Relaxed crystal structures

Ti4CO5 (C2/m), relaxed in PBEsol:
{"group": "C2/m", "cell": {"a": 12.596, "b": 2.965, "c": 5.91, "beta": 104.72}, "sites": [["Ti", "4i", 0.1698, 0, 0.1161], ["Ti", "4i", 0.4953, 0, 0.2529], ["C", "2a", 0, 0, 0], ["O", "2c", 0, 0, 0.5], ["O", "4i", 0.3325, 0, 0.1331], ["O", "4i", 0.3379, 0, 0.6867]]}
